Relaxed surfaces of CsKCu4F12 (I-4m2)

Miller indices refer to the conventional cell with roughly a = 7.3 Å, c = 9.9 Å. A slab's termination, or an adsorbate's site, needn't be the most stable one. Unless it was free, the lattice is the bulk crystal's, which may come from another functional.

A (101) slab (2 Cs, 8 Cu, 24 F and 2 K atoms, net moment 1.4 μB), relaxed in r2SCAN with the first 14 atoms held:
36
Lattice="7.1307 0 0 3.4292 6.2529 0 0 0 26.6442" pbc="T T F"
F 5.271 3.123 11.708
F 3.838 0.668 11.818
F 2.428 3.048 11.817
Cu 2.054 1.218 12.218
Cu 5.621 1.235 12.193
Cu 3.784 4.338 12.193
F 7.403 1.779 12.588
F 5.118 5.639 12.588
F 9.508 5.632 12.598
F 5.247 1.501 14.047
F 3.838 3.881 14.046
F 2.404 1.426 14.155
Cs 7.403 4.386 14.396
Cu 3.891 2.306 15.123
F 7.366 1.774 8.326
F 5.089 5.61 8.321
F 9.42 5.576 8.355
Cs 3.762 2.271 8.572
Cu 0.261 0.16 9.241
K 7.239 4.331 9.71
F 1.664 0.982 10.347
F 6.015 0.952 10.378
F 3.731 4.823 10.38
F 3.948 0.748 16.173
F 2.552 3.106 16.173
F 5.248 3.11 16.18
K 0.463 0.276 17.242
F 7.499 2.856 18.019
F 6.109 5.204 18.02
F 8.827 5.229 18.114
Cu 3.997 0.299 18.219
Cu 2.183 3.364 18.219
Cu 5.677 3.363 18.178
F 2.576 1.527 18.636
F 5.341 1.556 18.641
F 3.931 3.938 18.641

A (100) slab (3 Cs, 12 Cu, 36 F and 3 K atoms, net moment 1.2 μB), relaxed in r2SCAN:
54
Lattice="7.2663 0 0 0 9.89 0 0 0 28.1322" pbc="T T F"
F 2.371 0.223 8.088
F 4.897 0.223 8.089
Cu 3.633 1.356 8.57
F 2.315 2.601 8.962
F 4.951 2.601 8.962
Cs 0.001 0.195 9.84
F -0.001 3.271 10.153
Cu 1.86 3.744 10.391
Cu 5.405 3.743 10.391
F 3.633 4.527 10.409
F 7.262 6.833 10.544
F 3.633 0.446 10.559
K 3.635 7.647 11.065
F 1.409 4.906 11.791
F 5.854 4.905 11.793
F 2.236 2.344 11.935
F 5.029 2.344 11.936
Cu 7.264 6.123 12.231
Cu 3.632 1.142 12.276
F 1.417 7.321 12.704
F 5.845 7.32 12.706
F 2.262 9.758 12.674
F 5.002 9.758 12.676
F 3.631 1.813 14.066
K 7.264 2.2 14.066
Cs 3.631 4.755 14.066
F 7.264 5.374 14.066
F 3.631 7.848 14.066
Cu 1.795 8.571 14.065
Cu 5.467 8.571 14.067
F 7.264 9.348 14.066
F 1.417 7.32 15.426
F 5.844 7.321 15.428
F 2.26 9.758 15.457
F 5 9.758 15.458
Cu 3.63 1.142 15.856
Cu 7.264 6.123 15.901
F 2.233 2.344 16.196
F 5.026 2.344 16.197
F 1.407 4.905 16.34
F 5.852 4.906 16.341
K 3.626 7.647 17.067
F 3.629 0.446 17.573
F 0 6.833 17.589
Cu 1.857 3.743 17.741
Cu 5.401 3.744 17.741
F 3.629 4.527 17.723
F 7.262 3.271 17.979
Cs 7.26 0.195 18.293
F 2.311 2.601 19.17
F 4.946 2.601 19.17
Cu 3.628 1.356 19.562
F 2.365 0.223 20.043
F 4.891 0.223 20.044

A (112) slab (3 Cs, 12 Cu, 36 F and 3 K atoms), relaxed in r2SCAN with the first 22 atoms held:
54
Lattice="7.1307 0 0 0 10.2773 0 0 0 27.904" pbc="T T F"
F 2.404 7.708 11.878
Cu 0.355 3.844 12.169
Cu 3.891 8.983 12.172
F 1.841 2.569 12.463
F 2.557 0 12.588
F 5.298 0 12.576
F 6.129 2.569 12.595
Cu 2.192 1.295 13.937
F 0.408 0.614 13.952
Cu 5.755 1.295 13.967
F 3.974 1.966 13.952
F 0.408 4.524 13.952
Cs 3.974 5.139 13.952
K 0.408 7.708 13.952
F 3.974 8.311 13.952
F 2.649 0 15.328
F 5.39 0 15.315
F 1.818 2.569 15.309
F 6.106 2.569 15.441
Cu 0.461 3.844 15.735
Cu 4.057 8.983 15.732
F 5.543 7.708 16.026
F 2.695 9.694 7.967
F 5.18 9.687 8.022
Cu 3.924 8.583 8.501
F 2.616 7.386 8.899
F 5.197 7.353 8.885
F 0.342 6.736 10.116
Cs 0.41 9.826 10.06
F 0.225 3.283 10.429
F 3.907 5.484 10.381
Cu 5.655 6.243 10.378
Cu 2.169 6.265 10.383
F 3.82 9.665 10.444
K 4.032 2.052 10.959
F 1.73 5.095 11.771
F 5.278 7.789 11.76
F 6.077 5.174 11.864
F 1.871 5.175 16.04
F 6.217 5.095 16.133
F 2.67 7.788 16.145
K 3.915 2.052 16.946
F 0.592 3.285 17.475
F 4.04 5.483 17.524
Cu 2.291 6.242 17.527
Cu 5.777 6.264 17.52
F 4.127 9.665 17.46
F 0.474 6.737 17.788
Cs 0.409 9.821 17.849
F 2.749 7.351 19.021
F 5.331 7.385 19.005
Cu 4.023 8.583 19.402
F 2.766 9.687 19.879
F 5.252 9.693 19.935

A (211) slab (4 Cs, 16 Cu, 48 F and 4 K atoms), relaxed in r2SCAN with the first 28 atoms held:
72
Lattice="7.1307 0 0 3.157 11.8593 0 0 0 28.6726" pbc="T T F"
K 3.565 5.566 12.176
F 6.995 9.624 12.394
Cu 1.92 1.817 12.564
Cu 5.483 1.79 12.577
Cu 7.048 7.723 12.554
F 7.131 5.828 12.719
Cs 3.429 9.891 12.948
F 5.857 3.578 13.132
F 1.569 3.697 13.075
F 3.701 2.094 13.176
F 5.714 7.909 13.901
F 8.455 7.92 13.895
Cu 7.214 4.515 14.096
F 1.546 1.133 14.308
F 5.834 1.014 14.365
F 3.565 6.946 15.045
F 5.806 5.44 15.088
F 8.547 5.451 15.082
K 6.995 11.004 15.263
F 7.267 3.203 15.482
Cu 7.32 1.301 15.641
Cu 8.912 7.227 15.665
Cu 5.349 7.254 15.652
F 3.429 11.265 15.807
Cs 3.701 3.469 16.035
F 9.286 9.016 16.219
F 4.999 9.135 16.162
F 7.131 7.532 16.264
F 2.446 2.196 8.26
F 2.054 6.887 8.595
F 7.186 8.434 8.679
F 5.271 6.596 8.829
F 3.859 4.071 9.3
Cu 8.902 8.469 9.295
Cu 3.765 2.325 9.448
Cs 7.424 4.774 9.525
Cu 5.442 8.229 9.511
K 0.937 0.38 9.569
F 3.791 0.485 9.564
F 3.538 8.619 9.716
F 5.638 10.062 10.036
F 8.664 10.148 9.962
F 5.123 2.399 10.647
F 2.173 2.491 10.875
Cu 7.021 10.949 10.971
F 8.364 7.553 11.245
F 5.507 7.534 11.358
F 5.131 0.003 12.003
F 2.371 0.051 11.954
F 7.259 1.46 12.013
F 5.967 1.371 16.926
F 1.566 1.548 16.92
Cu 3.512 9.939 17.206
F 2.196 6.437 17.448
F 4.913 6.538 17.353
F 3.8 0.604 18.194
F 9.199 10.788 18.178
F 4.862 10.876 18.182
F 3.585 8.563 18.497
Cu 1.979 0.798 18.78
Cu 5.622 0.796 18.783
Cu 3.585 6.651 18.773
F 5.777 3.387 18.911
F 3.478 4.704 18.923
K 7.872 4.712 19.017
Cs 7.086 8.661 19.101
F 7.365 0.933 19.456
Cu 4.132 3.073 19.593
F 2.356 2.449 19.667
F 4.991 6.746 19.942
F 2.198 6.767 19.988
F 4.807 1.493 20.377
